Relaxed structures: Fm-3m PtIn2(110) on I4/mmm Ba2ZnN2(110)

4 cells of PtIn2(110) on 3 of Ba2ZnN2(110), with [1-11] along [3-3-1]; the film is strained by +1.1% and −2.6% in the plane and +1.1% along its normal. The learned potential PET-MAD placed the film on the substrate, for up to three pairs of terminations. DFT then relaxed up to 6 Å on each side of the interface, with the rest of the substrate held and the rest of the film rigid, and the same atoms of each slab alone.

The interface (48 Ba, 48 In, 48 N, 24 Pt and 24 Zn atoms), relaxed in r2SCAN+rVV10:
192
Lattice="-8.7945 -6.4571 0 8.7945 -6.4571 0 0 0 48" pbc="T T F"
Ba 0 -10.822 6.718
Ba -2.93 -8.548 6.718
Ba 2.933 -8.548 6.718
Zn -5.873 -6.461 6.745
Zn -0.01 -6.461 6.745
Zn 5.853 -6.461 6.745
Ba -2.931 -4.365 6.718
Ba 2.932 -4.365 6.718
Ba 0.001 -2.091 6.718
N -5.887 -8.277 6.861
N -0.024 -8.277 6.861
N 5.839 -8.277 6.861
N -5.868 -4.646 6.857
N -0.005 -4.646 6.857
N 5.858 -4.646 6.857
N -0.006 -11.095 9.534
N -2.942 -8.276 9.535
N 2.921 -8.276 9.535
Zn -2.937 -6.457 9.541
Zn 2.926 -6.457 9.541
Zn 8.789 -6.457 9.541
N -2.938 -4.638 9.534
N 2.925 -4.638 9.534
N -0.011 -1.819 9.535
Ba -5.866 -8.456 9.632
Ba -0.003 -8.456 9.632
Ba 5.86 -8.456 9.632
Ba -5.864 -4.455 9.63
Ba -0.001 -4.455 9.63
Ba 5.862 -4.455 9.63
Ba 0 -10.908 12.548
Ba -2.931 -8.463 12.548
Ba 2.932 -8.463 12.548
N -5.863 -8.281 12.548
N 0 -8.281 12.548
N 5.863 -8.281 12.548
Zn -5.863 -6.457 12.548
Zn 0 -6.457 12.548
Zn 5.863 -6.457 12.548
N -5.863 -4.633 12.548
N 0 -4.633 12.548
N 5.863 -4.633 12.548
Ba -2.931 -4.451 12.548
Ba 2.932 -4.451 12.548
Ba 0 -2.006 12.548
N 0 -11.09 15.48
Ba -5.863 -8.463 15.48
Ba 0 -8.463 15.48
Ba 5.863 -8.463 15.48
N -2.931 -8.281 15.48
N 2.932 -8.281 15.48
Zn -2.932 -6.457 15.48
Zn 2.932 -6.457 15.48
N -2.931 -4.633 15.48
N 2.932 -4.633 15.48
Ba -5.863 -4.451 15.48
Ba 0 -4.451 15.48
Ba 5.863 -4.451 15.48
N 0 -1.824 15.48
Zn 0 0 15.48
Ba 0 -10.908 18.411
Ba -2.931 -8.463 18.411
Ba 2.932 -8.463 18.411
N -5.863 -8.281 18.411
N 0 -8.281 18.411
N 5.863 -8.281 18.411
Zn -5.863 -6.457 18.411
Zn 0 -6.457 18.411
Zn 5.863 -6.457 18.411
N -5.863 -4.633 18.411
N 0 -4.633 18.411
N 5.863 -4.633 18.411
Ba -2.931 -4.451 18.411
Ba 2.932 -4.451 18.411
Ba 0 -2.006 18.411
N 0 -11.09 21.343
Ba -5.863 -8.463 21.343
Ba 0 -8.463 21.343
Ba 5.863 -8.463 21.343
N -2.931 -8.281 21.343
N 2.932 -8.281 21.343
Zn -2.932 -6.457 21.343
Zn 2.932 -6.457 21.343
N -2.931 -4.633 21.343
N 2.932 -4.633 21.343
Ba -5.863 -4.451 21.343
Ba 0 -4.451 21.343
Ba 5.863 -4.451 21.343
N 0 -1.824 21.343
Zn 0 0 21.343
Ba 2.933 -8.523 24.21
N -5.863 -4.759 24.235
Ba 0.022 -10.925 24.277
Ba -2.961 -8.451 24.29
N -5.862 -8.388 24.334
N -0.057 -8.309 24.294
N 5.922 -8.309 24.294
Zn -5.862 -6.57 24.284
Zn -0.036 -6.491 24.268
Zn 5.9 -6.491 24.268
N -0.052 -4.669 24.285
N 5.916 -4.669 24.285
Ba -2.952 -4.468 24.278
Ba 2.933 -4.533 24.274
Ba 0.031 -1.993 24.289
N 2.934 -8.493 26.835
Zn 2.933 -6.699 27.005
N 2.931 -4.84 27.044
Ba -5.862 -4.538 27.102
Ba -0.04 -4.457 27.065
Ba 5.906 -4.457 27.067
Ba -0.019 -8.44 27.194
Ba 5.885 -8.44 27.195
N -3.006 -8.258 27.207
N 0.077 -1.801 27.206
N 0.052 -11 27.341
Zn 8.736 -6.413 27.347
N -2.982 -4.543 27.342
Ba 2.932 -2.171 27.311
Zn -2.869 -6.413 27.351
Pt 2.93 -5.338 29.153
In 0.528 -11.128 29.675
In -3.45 -7.762 29.735
In -3.462 -4.671 29.675
In 0.515 -1.305 29.733
Pt -5.864 -6.297 29.805
Pt -1.197 -6.182 29.945
Pt 7.057 -6.182 29.945
In 1.267 -7.302 30.143
In 4.593 -7.303 30.142
In 0.732 -4.297 30.193
In 5.127 -4.298 30.194
Pt 0.739 -9.353 31.805
Pt -3.675 -2.895 31.805
In -5.865 -4.561 31.924
In -1.431 -10.925 32.164
Pt -3.644 -9.167 32.248
In -5.865 -7.667 32.156
In -1.415 -7.676 32.197
In -1.504 -4.468 32.165
In 2.929 -4.475 32.194
Pt 0.708 -2.71 32.248
In -1.52 -1.219 32.197
In 2.929 -7.937 32.518
In 0.738 -10.776 34.302
Pt -5.865 -5.944 34.319
In -3.673 -4.319 34.302
In 0.678 -7.665 34.404
In 5.18 -7.665 34.403
Pt 2.929 -6.056 34.417
Pt -1.481 -6.008 34.398
Pt 7.339 -6.008 34.397
In 0.743 -4.398 34.408
In 5.116 -4.398 34.408
In -3.683 -7.587 34.456
In 0.747 -1.13 34.456
In -1.467 -10.906 36.635
Pt -3.667 -9.259 36.635
Pt 0.73 -9.259 36.635
In -5.866 -7.612 36.633
In -1.469 -7.612 36.633
In 2.928 -7.612 36.633
In -5.865 -4.449 36.635
In -1.467 -4.449 36.635
In 2.93 -4.449 36.635
Pt -3.667 -2.802 36.635
Pt 0.73 -2.802 36.635
In -1.469 -1.155 36.633
In 0.729 -10.857 38.886
In -3.667 -7.668 38.892
In 0.731 -7.668 38.892
In 5.128 -7.668 38.892
Pt -5.867 -6.036 38.931
Pt -1.469 -6.036 38.931
Pt 2.928 -6.036 38.931
Pt 7.325 -6.036 38.931
In -3.668 -4.4 38.886
In 0.729 -4.4 38.886
In 5.126 -4.4 38.886
In 0.731 -1.211 38.892
Pt -3.67 -9.265 41.081
Pt 0.728 -9.265 41.081
Pt -3.67 -2.808 41.081
Pt 0.728 -2.808 41.081
In -1.471 -10.864 41.22
In -5.868 -7.669 41.22
In -1.471 -7.669 41.22
In 2.926 -7.669 41.22
In -5.868 -4.407 41.22
In -1.471 -4.407 41.22
In 2.926 -4.407 41.22
In -1.471 -1.212 41.22

The strained slab of Fm-3m PtIn2(110) alone (48 In and 24 Pt atoms), relaxed in r2SCAN+rVV10:
72
Lattice="-8.7945 -6.4571 0 8.7945 -6.4571 0 0 0 25.6" pbc="T T F"
In 0.73 -10.919 7.188
In -3.667 -7.641 7.188
In 0.73 -7.641 7.188
In 5.127 -7.641 7.188
In -3.667 -4.462 7.188
In 0.73 -4.462 7.188
In 5.127 -4.462 7.188
In 0.73 -1.184 7.188
Pt -5.866 -6.052 7.306
Pt -1.469 -6.052 7.306
Pt 2.928 -6.052 7.306
Pt 7.325 -6.052 7.306
Pt -3.667 -9.279 9.401
Pt 0.73 -9.28 9.401
Pt -3.668 -2.823 9.401
Pt 0.73 -2.822 9.401
In -1.469 -10.904 9.495
In -5.866 -7.654 9.496
In -1.469 -7.654 9.496
In 2.928 -7.654 9.496
In -5.866 -4.447 9.495
In -1.469 -4.447 9.495
In 2.928 -4.447 9.495
In -1.469 -1.197 9.496
In 0.73 -10.878 11.689
In -3.668 -7.68 11.688
In 0.73 -7.68 11.688
In 5.127 -7.68 11.688
Pt -5.866 -6.05 11.711
Pt -1.469 -6.05 11.711
Pt 2.928 -6.05 11.711
Pt 7.326 -6.05 11.711
In -3.667 -4.421 11.689
In 0.73 -4.421 11.689
In 5.127 -4.421 11.689
In 0.73 -1.222 11.688
In -1.468 -10.926 13.932
Pt -3.667 -9.279 13.931
Pt 0.73 -9.279 13.931
In -5.867 -7.632 13.93
In -1.47 -7.632 13.93
In 2.928 -7.632 13.93
In -5.865 -4.468 13.932
In -1.468 -4.468 13.932
In 2.929 -4.468 13.932
Pt -3.667 -2.822 13.931
Pt 0.73 -2.822 13.931
In -1.47 -1.175 13.93
In 0.728 -10.877 16.183
In -3.667 -7.688 16.189
In 0.73 -7.688 16.189
In 5.127 -7.688 16.189
Pt -5.867 -6.056 16.227
Pt -1.47 -6.056 16.227
Pt 2.927 -6.056 16.227
Pt 7.325 -6.056 16.227
In -3.669 -4.42 16.183
In 0.728 -4.42 16.183
In 5.126 -4.42 16.183
In 0.73 -1.231 16.189
Pt -3.67 -9.284 18.378
Pt 0.727 -9.285 18.378
Pt -3.67 -2.828 18.378
Pt 0.727 -2.828 18.378
In -1.472 -10.884 18.516
In -5.869 -7.689 18.517
In -1.472 -7.689 18.517
In 2.926 -7.689 18.517
In -5.869 -4.427 18.516
In -1.472 -4.426 18.516
In 2.926 -4.427 18.516
In -1.472 -1.231 18.517
